Relaxed surfaces of Ca2TiWO6 (P21/c)

Miller indices refer to the conventional cell with roughly a = 5.5 Å, b = 5.6 Å, c = 9.6 Å, beta = 124.8°. A slab's termination, or an adsorbate's site, needn't be the most stable one. Unless it was free, the lattice is the bulk crystal's, which may come from another functional.

A (111) slab with H added as an adsorbate (16 Ca, 1 H, 48 O, 8 Ti and 8 W atoms, net moment 1 μB), relaxed in r2SCAN+U with the first 24 atoms held:
81
Lattice="7.7732 0 0 0.1744 10.9677 0 0 0 25.5684" pbc="T T F"
O 4.025 1.637 6.344
O 3.712 7.096 6.367
O 0.32 9.338 6.47
O 0.15 3.746 6.584
O 5.856 5.415 7.037
Ca 5.821 2.895 7.229
W 3.808 0.157 7.397
Ca 2.07 2.825 7.36
W 3.892 5.602 7.38
O 1.776 0.471 7.531
Ca 1.86 8.037 7.53
Ca 5.675 8.194 7.512
O 5.899 10.537 7.517
Ti 7.907 10.696 7.537
Ti 7.69 5.235 7.553
O 1.887 5.511 7.794
O 7.565 7.174 8.346
O 4.09 3.781 8.549
O 3.577 9.282 8.523
O 7.202 1.542 8.553
O 7.389 4.435 9.15
O 4.337 6.563 9.084
O 0.369 9.808 9.133
O 3.973 0.953 9.234
O 1.834 2.692 9.686
Ca 1.963 0.09 10.042
Ca 5.908 0.008 10.058
O 1.995 7.62 10.118
W 7.742 8.067 10.133
Ti 3.845 8.175 10.111
O 5.734 8.639 10.139
W 7.64 2.635 10.155
Ti 3.753 2.684 10.189
Ca 1.677 5.315 10.273
Ca 5.585 5.224 10.418
O 5.683 2.681 10.65
O 3.53 4.314 11.233
O 0.166 0.918 11.3
O 7.356 6.493 11.256
O 3.421 9.647 11.339
O 0.306 3.846 11.725
O 3.38 1.624 11.776
O 4.135 7.001 11.802
O 0.197 9.183 11.824
O 5.82 10.817 12.412
Ca 5.903 8.269 12.646
Ca 2.059 8.173 12.779
O 5.761 4.853 12.927
Ti 7.647 5.307 12.947
W 3.748 5.407 12.937
O 1.719 5.871 12.949
Ti 7.741 10.821 12.87
W 3.852 10.864 12.898
Ca 5.399 2.531 13.018
Ca 1.601 2.463 13.06
O 1.892 10.819 13.388
O 7.342 1.574 13.855
O 4.116 9.074 13.915
O 3.324 3.75 13.991
O 7.152 6.92 13.988
O 4.157 0.98 14.49
O 0.13 4.202 14.544
O 7.411 9.706 14.514
O 3.942 6.359 14.696
O 1.839 7.991 15.258
Ca 5.828 5.333 15.521
Ca 1.87 5.459 15.455
Ti 3.811 8.263 15.505
O 1.765 2.066 15.62
Ti 3.634 2.676 15.584
O 5.597 2.981 15.638
W 7.512 2.373 15.697
W 7.613 7.894 15.685
Ca 1.636 10.655 15.708
Ca 5.684 10.587 15.815
O 5.647 8.077 16.035
O 3.571 9.756 16.48
O 7.274 0.884 16.739
O 7.812 6.401 16.696
O 3.436 4.391 16.772
H 3.399 4.25 17.72

A (111) slab with H added as an adsorbate (16 Ca, 1 H, 48 O, 8 Ti and 8 W atoms, net moment 1 μB), relaxed in r2SCAN+U with the first 24 atoms held:
81
Lattice="7.7732 0 0 0.1744 10.9677 0 0 0 25.5684" pbc="T T F"
O 4.025 1.637 6.344
O 3.712 7.096 6.367
O 0.32 9.338 6.47
O 0.15 3.746 6.584
O 5.856 5.415 7.037
Ca 5.821 2.895 7.229
W 3.808 0.157 7.397
Ca 2.07 2.825 7.36
W 3.892 5.602 7.38
O 1.776 0.471 7.531
Ca 1.86 8.037 7.53
Ca 5.675 8.194 7.512
O 5.899 10.537 7.517
Ti 7.907 10.696 7.537
Ti 7.69 5.235 7.553
O 1.887 5.511 7.794
O 7.565 7.174 8.346
O 4.09 3.781 8.549
O 3.577 9.282 8.523
O 7.202 1.542 8.553
O 7.389 4.435 9.15
O 4.337 6.563 9.084
O 0.369 9.808 9.133
O 3.973 0.953 9.234
O 1.834 2.698 9.68
Ca 1.964 0.094 10.041
Ca 5.902 0.004 10.053
W 7.638 2.634 10.149
O 1.993 7.618 10.111
W 7.737 8.066 10.138
Ti 3.84 8.184 10.112
O 5.73 8.64 10.146
Ti 3.749 2.689 10.185
Ca 1.686 5.319 10.275
Ca 5.595 5.227 10.41
O 5.684 2.684 10.646
O 3.546 4.321 11.236
O 0.156 0.913 11.29
O 7.347 6.502 11.274
O 3.398 9.636 11.348
O 0.319 3.846 11.711
O 3.361 1.614 11.753
O 4.153 7.011 11.801
O 0.17 9.168 11.852
O 5.792 10.834 12.398
Ca 5.927 8.219 12.7
Ca 2.047 8.191 12.827
O 5.779 4.869 12.945
W 3.769 5.445 12.925
O 1.746 5.877 12.929
Ti 7.711 10.824 12.865
W 3.839 10.862 12.898
Ca 1.581 2.429 13.032
Ca 5.386 2.517 12.994
Ti 7.675 5.278 12.96
O 1.866 10.801 13.372
O 7.329 1.583 13.829
O 3.354 3.713 13.921
O 4.133 9.094 13.948
O 7.282 6.843 14.079
O 4.075 1.04 14.464
O 0.17 4.162 14.516
O 7.318 9.803 14.531
O 3.978 6.391 14.676
O 1.859 8 15.324
Ti 3.55 2.841 15.529
Ca 5.782 5.263 15.51
Ca 1.827 5.569 15.453
O 1.765 2.068 15.553
O 5.57 2.933 15.578
Ti 3.758 8.337 15.566
W 7.502 2.377 15.668
W 7.473 8.036 15.675
Ca 1.604 10.691 15.689
Ca 5.59 10.715 15.822
O 5.585 8.224 16.233
O 3.375 4.24 16.549
O 3.519 9.857 16.486
O 7.292 0.905 16.741
O 7.627 6.15 16.737
H 7.62 6.246 17.691

A (111) slab with H added as an adsorbate (16 Ca, 1 H, 48 O, 8 Ti and 8 W atoms, net moment 1 μB), relaxed in r2SCAN+U with the first 24 atoms held:
81
Lattice="7.7732 0 0 0.1744 10.9677 0 0 0 25.5684" pbc="T T F"
O 4.025 1.637 6.344
O 3.712 7.096 6.367
O 0.32 9.338 6.47
O 0.15 3.746 6.584
O 5.856 5.415 7.037
Ca 5.821 2.895 7.229
W 3.808 0.157 7.397
Ca 2.07 2.825 7.36
W 3.892 5.602 7.38
O 1.776 0.471 7.531
Ca 1.86 8.037 7.53
Ca 5.675 8.194 7.512
O 5.899 10.537 7.517
Ti 7.907 10.696 7.537
Ti 7.69 5.235 7.553
O 1.887 5.511 7.794
O 7.565 7.174 8.346
O 4.09 3.781 8.549
O 3.577 9.282 8.523
O 7.202 1.542 8.553
O 7.389 4.435 9.15
O 4.337 6.563 9.084
O 0.369 9.808 9.133
O 3.973 0.953 9.234
O 1.835 2.687 9.688
Ca 1.971 0.086 10.038
Ca 5.897 0.005 10.061
O 1.995 7.626 10.12
W 7.739 8.067 10.131
Ti 3.845 8.186 10.109
O 5.733 8.639 10.135
W 7.639 2.637 10.151
Ti 3.752 2.681 10.192
Ca 1.676 5.32 10.281
Ca 5.591 5.22 10.416
O 5.683 2.674 10.645
O 3.532 4.312 11.236
O 0.167 0.911 11.294
O 7.35 6.502 11.254
O 3.428 9.654 11.343
O 0.301 3.846 11.714
O 3.382 1.613 11.776
O 4.142 7.001 11.804
O 0.184 9.183 11.831
O 5.817 10.813 12.429
Ca 5.913 8.254 12.662
Ca 2.052 8.186 12.775
O 5.76 4.851 12.91
W 3.752 5.428 12.921
O 1.727 5.88 12.922
Ti 7.748 10.835 12.851
W 3.855 10.862 12.93
Ca 1.584 2.443 13.028
Ca 5.406 2.519 13.014
Ti 7.653 5.314 12.957
O 1.88 10.798 13.391
O 7.348 1.564 13.832
O 3.341 3.692 13.927
O 4.104 9.056 13.901
O 7.158 6.886 14.008
O 4.134 0.977 14.533
O 0.156 4.216 14.524
O 7.394 9.665 14.547
O 3.92 6.325 14.704
O 1.831 7.997 15.221
O 1.761 2.055 15.528
Ti 3.578 2.811 15.529
O 5.589 3.006 15.518
Ca 5.829 5.347 15.514
Ca 1.858 5.482 15.503
Ti 3.798 8.266 15.497
W 7.5 2.397 15.664
W 7.612 7.984 15.688
Ca 1.636 10.673 15.777
Ca 5.678 10.591 15.929
O 5.632 8.081 15.988
O 3.573 9.745 16.482
O 3.363 4.159 16.594
O 7.778 6.459 16.614
O 7.249 0.97 16.758
H 7.909 9.186 16.975

A (111) slab with H added as an adsorbate (16 Ca, 1 H, 48 O, 8 Ti and 8 W atoms, net moment 1 μB), relaxed in r2SCAN+U with the first 24 atoms held:
81
Lattice="7.7732 0 0 0.1744 10.9677 0 0 0 25.5684" pbc="T T F"
O 4.025 1.637 6.344
O 3.712 7.096 6.367
O 0.32 9.338 6.47
O 0.15 3.746 6.584
O 5.856 5.415 7.037
Ca 5.821 2.895 7.229
W 3.808 0.157 7.397
Ca 2.07 2.825 7.36
W 3.892 5.602 7.38
O 1.776 0.471 7.531
Ca 1.86 8.037 7.53
Ca 5.675 8.194 7.512
O 5.899 10.537 7.517
Ti 7.907 10.696 7.537
Ti 7.69 5.235 7.553
O 1.887 5.511 7.794
O 7.565 7.174 8.346
O 4.09 3.781 8.549
O 3.577 9.282 8.523
O 7.202 1.542 8.553
O 7.389 4.435 9.15
O 4.337 6.563 9.084
O 0.369 9.808 9.133
O 3.973 0.953 9.234
O 1.838 2.692 9.685
Ca 1.956 0.087 10.043
Ca 5.917 0.007 10.065
W 7.642 2.634 10.149
O 2 7.62 10.12
W 7.742 8.065 10.136
Ti 3.845 8.176 10.099
O 5.73 8.637 10.141
Ti 3.748 2.677 10.194
Ca 1.681 5.311 10.279
Ca 5.589 5.216 10.425
O 5.684 2.68 10.639
O 7.363 6.486 11.242
O 0.168 0.919 11.297
O 3.527 4.3 11.264
O 3.417 9.645 11.346
O 0.304 3.841 11.718
O 3.379 1.613 11.777
O 4.149 6.987 11.821
O 0.194 9.183 11.811
O 5.805 10.823 12.419
Ca 5.917 8.287 12.653
Ca 2.04 8.179 12.789
O 5.763 4.839 12.924
Ti 7.666 5.307 12.944
W 3.769 5.428 12.942
O 1.738 5.877 12.933
W 3.847 10.845 12.896
Ti 7.745 10.82 12.899
Ca 1.557 2.427 13.039
Ca 5.459 2.507 12.977
O 1.892 10.813 13.392
O 7.342 1.546 13.846
O 4.096 9.044 13.898
O 3.309 3.69 13.998
O 7.156 6.922 13.97
O 4.141 1.021 14.486
O 0.136 4.244 14.51
O 7.402 9.677 14.481
O 3.963 6.27 14.756
O 1.847 7.955 15.256
Ti 3.617 2.648 15.456
Ca 5.915 5.279 15.5
Ca 1.852 5.459 15.474
Ti 3.818 8.262 15.51
O 1.862 1.967 15.616
W 7.529 2.368 15.706
O 5.485 2.946 15.656
W 7.613 7.884 15.669
Ca 1.593 10.66 15.778
Ca 5.731 10.61 15.882
O 5.655 8.085 16.023
O 3.579 9.738 16.474
O 7.312 0.745 16.738
O 7.807 6.386 16.687
O 3.243 4.116 16.787
H 2.92 3.869 17.658

A (111) slab with H added as an adsorbate (16 Ca, 1 H, 48 O, 8 Ti and 8 W atoms, net moment 1 μB), relaxed in r2SCAN+U with the first 24 atoms held:
81
Lattice="7.7732 0 0 0.1744 10.9677 0 0 0 25.5684" pbc="T T F"
O 4.025 1.637 6.344
O 3.712 7.096 6.367
O 0.32 9.338 6.47
O 0.15 3.746 6.584
O 5.856 5.415 7.037
Ca 5.821 2.895 7.229
W 3.808 0.157 7.397
Ca 2.07 2.825 7.36
W 3.892 5.602 7.38
O 1.776 0.471 7.531
Ca 1.86 8.037 7.53
Ca 5.675 8.194 7.512
O 5.899 10.537 7.517
Ti 7.907 10.696 7.537
Ti 7.69 5.235 7.553
O 1.887 5.511 7.794
O 7.565 7.174 8.346
O 4.09 3.781 8.549
O 3.577 9.282 8.523
O 7.202 1.542 8.553
O 7.389 4.435 9.15
O 4.337 6.563 9.084
O 0.369 9.808 9.133
O 3.973 0.953 9.234
O 1.839 2.689 9.684
Ca 1.956 0.09 10.046
Ca 5.918 0.014 10.064
W 7.645 2.639 10.147
O 1.997 7.623 10.11
W 7.741 8.068 10.136
Ti 3.84 8.175 10.104
Ti 3.749 2.679 10.184
O 5.727 8.638 10.153
Ca 1.679 5.315 10.292
Ca 5.595 5.217 10.42
O 5.683 2.68 10.624
O 0.177 0.929 11.301
O 3.528 4.287 11.262
O 7.363 6.497 11.251
O 3.411 9.642 11.36
O 0.295 3.855 11.703
O 3.384 1.602 11.773
O 4.139 6.984 11.821
O 0.188 9.186 11.827
O 5.8 10.85 12.417
Ca 5.914 8.259 12.675
Ca 2.033 8.17 12.849
Ca 5.45 2.523 12.935
O 5.769 4.85 12.892
W 3.768 5.428 12.942
O 1.738 5.858 12.946
W 3.849 10.834 12.898
Ti 7.731 10.801 12.903
Ca 1.547 2.431 12.975
Ti 7.647 5.325 12.962
O 1.895 10.81 13.405
O 7.336 1.597 13.823
O 4.133 9.049 13.924
O 3.346 3.645 13.963
O 7.193 6.915 13.983
O 4.126 1.012 14.539
O 0.142 4.18 14.52
O 7.38 9.767 14.486
O 3.947 6.238 14.732
O 1.905 7.945 15.305
Ti 3.6 2.643 15.412
O 1.772 2.031 15.542
Ca 1.804 5.51 15.521
O 5.549 2.987 15.596
Ca 5.913 5.405 15.618
Ti 3.803 8.251 15.552
W 7.482 2.384 15.657
W 7.607 7.916 15.719
Ca 1.622 10.618 15.727
Ca 5.688 10.521 15.889
O 5.56 7.969 16.108
O 3.579 9.788 16.48
O 7.265 0.925 16.737
O 7.786 6.28 16.696
O 3.277 4.077 16.761
H 2.988 3.862 17.653

A (111) slab with H added as an adsorbate (16 Ca, 1 H, 48 O, 8 Ti and 8 W atoms, net moment 1 μB), relaxed in r2SCAN+U with the first 24 atoms held:
81
Lattice="7.7732 0 0 0.1744 10.9677 0 0 0 25.5684" pbc="T T F"
O 4.025 1.637 6.344
O 3.712 7.096 6.367
O 0.32 9.338 6.47
O 0.15 3.746 6.584
O 5.856 5.415 7.037
Ca 5.821 2.895 7.229
W 3.808 0.157 7.397
Ca 2.07 2.825 7.36
W 3.892 5.602 7.38
O 1.776 0.471 7.531
Ca 1.86 8.037 7.53
Ca 5.675 8.194 7.512
O 5.899 10.537 7.517
Ti 7.907 10.696 7.537
Ti 7.69 5.235 7.553
O 1.887 5.511 7.794
O 7.565 7.174 8.346
O 4.09 3.781 8.549
O 3.577 9.282 8.523
O 7.202 1.542 8.553
O 7.389 4.435 9.15
O 4.337 6.563 9.084
O 0.369 9.808 9.133
O 3.973 0.953 9.234
O 1.85 2.687 9.684
Ca 1.956 0.086 10.03
Ca 5.91 0.006 10.063
O 1.995 7.616 10.143
Ti 3.854 8.14 10.136
W 7.742 8.069 10.131
O 5.733 8.652 10.142
W 7.643 2.634 10.156
Ti 3.751 2.679 10.187
Ca 1.671 5.3 10.279
Ca 5.583 5.241 10.411
O 5.677 2.686 10.647
O 7.37 6.503 11.243
O 0.163 0.921 11.323
O 3.55 4.328 11.26
O 3.408 9.668 11.359
O 0.338 3.781 11.714
O 3.388 1.62 11.801
O 4.158 7.024 11.782
O 0.188 9.197 11.832
O 5.807 10.838 12.461
Ca 5.911 8.254 12.648
Ca 2.047 8.158 12.778
Ti 7.662 5.335 12.946
W 3.845 10.839 12.898
Ti 7.753 10.807 12.902
Ca 1.547 2.446 13.044
Ca 5.456 2.487 12.967
O 5.708 4.835 12.995
W 3.766 5.389 12.985
O 1.821 5.842 12.987
O 1.896 10.821 13.416
O 7.335 1.573 13.879
O 4.11 9.042 13.92
O 7.209 7.025 14.014
O 3.321 3.655 14.095
O 4.118 1.001 14.559
O 7.436 9.734 14.555
O 0.144 4.133 14.683
O 3.958 6.263 14.804
O 1.866 7.95 15.286
Ti 3.6 2.61 15.496
Ca 5.962 5.308 15.525
Ti 3.827 8.235 15.515
O 1.785 1.977 15.637
Ca 1.847 5.427 15.551
W 7.496 2.362 15.735
O 5.542 2.94 15.691
W 7.635 7.892 15.725
Ca 1.639 10.621 15.742
Ca 5.704 10.553 15.873
O 5.666 8.074 16.052
O 3.59 9.727 16.497
O 7.281 0.874 16.788
O 7.831 6.407 16.764
O 3.24 4.037 16.858
H 2.948 3.791 17.739

A (111) slab with H added as an adsorbate (16 Ca, 1 H, 48 O, 8 Ti and 8 W atoms, net moment 1 μB), relaxed in r2SCAN+U with the first 24 atoms held:
81
Lattice="7.7732 0 0 0.1744 10.9677 0 0 0 25.5684" pbc="T T F"
O 4.025 1.637 6.344
O 3.712 7.096 6.367
O 0.32 9.338 6.47
O 0.15 3.746 6.584
O 5.856 5.415 7.037
Ca 5.821 2.895 7.229
W 3.808 0.157 7.397
Ca 2.07 2.825 7.36
W 3.892 5.602 7.38
O 1.776 0.471 7.531
Ca 1.86 8.037 7.53
Ca 5.675 8.194 7.512
O 5.899 10.537 7.517
Ti 7.907 10.696 7.537
Ti 7.69 5.235 7.553
O 1.887 5.511 7.794
O 7.565 7.174 8.346
O 4.09 3.781 8.549
O 3.577 9.282 8.523
O 7.202 1.542 8.553
O 7.389 4.435 9.15
O 4.337 6.563 9.084
O 0.369 9.808 9.133
O 3.973 0.953 9.234
O 1.841 2.708 9.688
Ca 5.905 0.004 10.084
Ca 1.97 0.071 10.054
W 7.646 2.636 10.144
O 1.997 7.594 10.104
W 7.744 8.063 10.13
Ti 3.834 8.202 10.104
O 5.736 8.639 10.145
Ti 3.75 2.674 10.193
Ca 1.701 5.306 10.255
Ca 5.588 5.221 10.411
O 5.689 2.687 10.635
O 0.201 0.94 11.311
O 3.537 4.307 11.275
O 7.371 6.483 11.254
O 3.397 9.603 11.317
O 0.306 3.858 11.717
O 3.392 1.632 11.776
O 4.151 6.989 11.84
O 0.196 9.171 11.827
O 5.88 10.852 12.439
Ca 5.908 8.319 12.64
Ca 2.058 8.212 12.773
O 5.77 4.85 12.929
Ti 7.665 5.329 12.922
W 3.769 5.434 12.94
Ti 7.746 10.82 12.881
W 3.848 10.864 12.922
Ca 1.557 2.415 13.005
Ca 5.443 2.495 12.951
O 1.734 5.878 12.97
O 1.82 10.816 13.423
O 7.33 1.626 13.853
O 4.119 9.055 13.939
O 3.34 3.679 13.998
O 7.147 6.937 13.985
O 0.137 4.23 14.549
O 7.392 9.7 14.548
O 4.156 1.065 14.662
O 3.933 6.272 14.771
O 1.846 7.979 15.257
Ti 3.618 2.664 15.449
Ca 5.924 5.376 15.481
Ca 1.843 5.469 15.482
Ti 3.81 8.242 15.52
O 1.761 2.063 15.555
O 5.566 3.068 15.646
W 7.486 2.407 15.683
W 7.622 7.913 15.683
Ca 1.646 10.668 15.701
Ca 5.685 10.553 15.875
O 5.65 8.054 16.052
O 3.569 9.728 16.501
O 7.25 0.936 16.746
O 7.839 6.425 16.709
O 3.244 4.092 16.816
H 2.961 3.864 17.705

A (111) slab with H added as an adsorbate (16 Ca, 1 H, 48 O, 8 Ti and 8 W atoms, net moment 1 μB), relaxed in r2SCAN+U with the first 24 atoms held:
81
Lattice="7.7732 0 0 0.1744 10.9677 0 0 0 25.5684" pbc="T T F"
O 4.025 1.637 6.344
O 3.712 7.096 6.367
O 0.32 9.338 6.47
O 0.15 3.746 6.584
O 5.856 5.415 7.037
Ca 5.821 2.895 7.229
W 3.808 0.157 7.397
Ca 2.07 2.825 7.36
W 3.892 5.602 7.38
O 1.776 0.471 7.531
Ca 1.86 8.037 7.53
Ca 5.675 8.194 7.512
O 5.899 10.537 7.517
Ti 7.907 10.696 7.537
Ti 7.69 5.235 7.553
O 1.887 5.511 7.794
O 7.565 7.174 8.346
O 4.09 3.781 8.549
O 3.577 9.282 8.523
O 7.202 1.542 8.553
O 7.389 4.435 9.15
O 4.337 6.563 9.084
O 0.369 9.808 9.133
O 3.973 0.953 9.234
O 1.833 2.683 9.683
Ca 1.969 0.09 10.041
Ca 5.905 0.009 10.06
O 1.995 7.63 10.119
W 7.74 8.066 10.142
Ti 3.847 8.182 10.101
O 5.734 8.639 10.142
W 7.64 2.634 10.15
Ti 3.746 2.686 10.185
Ca 1.652 5.328 10.283
Ca 5.588 5.211 10.41
O 5.681 2.677 10.637
O 3.509 4.32 11.222
O 0.171 0.914 11.296
O 7.325 6.509 11.278
O 3.433 9.65 11.346
O 0.304 3.852 11.713
O 3.385 1.618 11.764
O 4.124 7.018 11.803
O 0.207 9.159 11.855
O 5.831 10.812 12.423
Ca 5.909 8.229 12.674
Ca 2.124 8.218 12.799
O 5.72 4.818 12.85
W 3.719 5.441 12.91
Ti 7.756 10.812 12.873
W 3.878 10.868 12.907
Ca 1.583 2.444 13.02
Ca 5.422 2.515 12.991
Ti 7.604 5.278 12.981
O 1.674 5.936 12.99
O 1.911 10.818 13.368
O 7.349 1.555 13.846
O 3.344 3.711 13.93
O 4.155 9.093 13.959
O 6.967 6.757 14.116
O 4.114 1.031 14.489
O 0.176 4.143 14.483
O 7.439 9.759 14.536
O 3.825 6.392 14.652
Ti 3.611 2.834 15.525
Ca 1.852 5.455 15.483
O 1.852 8.125 15.524
O 1.804 2.105 15.572
O 5.606 2.951 15.562
Ca 5.666 5.38 15.605
W 7.624 7.948 15.595
Ti 3.851 8.319 15.601
W 7.53 2.392 15.668
Ca 1.753 10.734 15.697
Ca 5.71 10.685 15.794
O 5.573 7.941 16.129
O 3.679 9.869 16.508
O 3.469 4.243 16.556
O 7.351 0.907 16.734
O 7.73 6.093 16.724
H 7.717 6.26 17.669

A (111) slab with H added as an adsorbate (16 Ca, 1 H, 48 O, 8 Ti and 8 W atoms, net moment 1 μB), relaxed in r2SCAN+U with the first 24 atoms held:
81
Lattice="7.7732 0 0 0.1744 10.9677 0 0 0 25.5684" pbc="T T F"
O 4.025 1.637 6.344
O 3.712 7.096 6.367
O 0.32 9.338 6.47
O 0.15 3.746 6.584
O 5.856 5.415 7.037
Ca 5.821 2.895 7.229
W 3.808 0.157 7.397
Ca 2.07 2.825 7.36
W 3.892 5.602 7.38
O 1.776 0.471 7.531
Ca 1.86 8.037 7.53
Ca 5.675 8.194 7.512
O 5.899 10.537 7.517
Ti 7.907 10.696 7.537
Ti 7.69 5.235 7.553
O 1.887 5.511 7.794
O 7.565 7.174 8.346
O 4.09 3.781 8.549
O 3.577 9.282 8.523
O 7.202 1.542 8.553
O 7.389 4.435 9.15
O 4.337 6.563 9.084
O 0.369 9.808 9.133
O 3.973 0.953 9.234
O 1.836 2.689 9.691
Ca 1.971 0.087 10.022
Ca 5.896 0.012 10.056
W 7.643 2.636 10.146
O 1.995 7.62 10.139
Ti 3.863 8.139 10.135
W 7.746 8.069 10.13
O 5.742 8.653 10.135
Ti 3.751 2.708 10.191
Ca 1.707 5.313 10.272
Ca 5.574 5.238 10.446
O 5.692 2.683 10.641
O 3.543 4.292 11.22
O 0.172 0.922 11.307
O 7.376 6.496 11.274
O 3.416 9.677 11.349
O 0.307 3.853 11.718
O 3.399 1.619 11.806
O 4.153 7.046 11.764
O 0.195 9.186 11.83
O 5.813 10.834 12.449
Ca 5.909 8.251 12.641
Ca 2.077 8.148 12.758
Ti 7.672 5.307 12.946
W 3.853 10.837 12.891
Ti 7.755 10.803 12.88
Ca 1.567 2.435 13.01
Ca 5.433 2.516 12.954
O 5.784 4.832 12.962
W 3.765 5.406 12.993
O 1.726 5.85 13.005
O 1.897 10.831 13.394
O 7.332 1.587 13.839
O 4.119 9.034 13.909
O 7.142 6.91 14.005
O 3.319 3.662 14.096
O 7.426 9.724 14.522
O 4.11 0.988 14.568
O 0.151 4.17 14.567
O 3.934 6.289 14.969
O 1.844 8.007 15.221
Ti 3.592 2.605 15.482
Ca 5.922 5.329 15.489
Ca 1.879 5.421 15.529
Ti 3.833 8.215 15.503
O 1.754 1.981 15.565
O 5.546 2.967 15.635
W 7.482 2.352 15.681
W 7.645 7.895 15.682
Ca 1.66 10.604 15.707
Ca 5.685 10.533 15.872
O 5.694 8.13 16.032
O 3.578 9.704 16.511
O 7.846 6.405 16.704
O 7.256 0.899 16.761
O 3.204 3.953 16.889
H 2.85 3.678 17.738

A (111) slab (16 Ca, 48 O, 8 Ti and 8 W atoms), relaxed in r2SCAN+U with the first 24 atoms held:
80
Lattice="7.7732 0 0 0.1744 10.9677 0 0 0 25.5684" pbc="T T F"
O 4.025 1.637 6.344
O 3.712 7.096 6.367
O 0.32 9.338 6.47
O 0.15 3.746 6.584
O 5.856 5.415 7.037
Ca 5.821 2.895 7.229
W 3.808 0.157 7.397
Ca 2.07 2.825 7.36
W 3.892 5.602 7.38
O 1.776 0.471 7.531
Ca 1.86 8.037 7.53
Ca 5.675 8.194 7.512
O 5.899 10.537 7.517
Ti 7.907 10.696 7.537
Ti 7.69 5.235 7.553
O 1.887 5.511 7.794
O 7.565 7.174 8.346
O 4.09 3.781 8.549
O 3.577 9.282 8.523
O 7.202 1.542 8.553
O 7.389 4.435 9.15
O 4.337 6.563 9.084
O 0.369 9.808 9.133
O 3.973 0.953 9.234
O 1.835 2.693 9.69
Ca 1.963 0.09 10.044
Ca 5.907 0.007 10.062
O 1.995 7.619 10.116
W 7.74 8.064 10.131
Ti 3.841 8.182 10.105
O 5.731 8.637 10.141
W 7.639 2.636 10.153
Ti 3.753 2.682 10.19
Ca 1.677 5.314 10.279
Ca 5.591 5.22 10.418
O 5.682 2.68 10.645
O 3.533 4.311 11.243
O 0.163 0.916 11.296
O 7.357 6.494 11.254
O 3.42 9.643 11.343
O 0.3 3.85 11.723
O 3.382 1.61 11.77
O 4.134 6.999 11.811
O 0.188 9.181 11.822
O 5.812 10.813 12.421
Ca 5.902 8.27 12.647
Ca 2.043 8.179 12.787
O 5.762 4.856 12.925
W 3.753 5.428 12.934
Ti 7.741 10.81 12.875
W 3.855 10.857 12.912
Ca 1.582 2.436 13.022
Ca 5.412 2.517 13.004
Ti 7.652 5.311 12.961
O 1.725 5.874 12.95
O 1.886 10.801 13.375
O 7.346 1.572 13.832
O 3.352 3.686 13.933
O 4.106 9.059 13.917
O 7.156 6.929 13.983
O 4.115 0.983 14.512
O 0.141 4.21 14.542
O 7.406 9.711 14.516
O 3.929 6.319 14.718
O 1.834 7.981 15.27
O 1.77 2.056 15.535
Ti 3.586 2.799 15.53
O 5.593 2.955 15.549
Ca 1.859 5.456 15.534
Ti 3.806 8.258 15.513
Ca 5.818 5.3 15.554
W 7.51 2.368 15.67
W 7.604 7.892 15.687
Ca 1.656 10.671 15.703
Ca 5.673 10.597 15.834
O 5.638 8.079 16.029
O 3.572 9.747 16.481
O 3.401 4.157 16.596
O 7.295 0.888 16.722
O 7.781 6.397 16.7
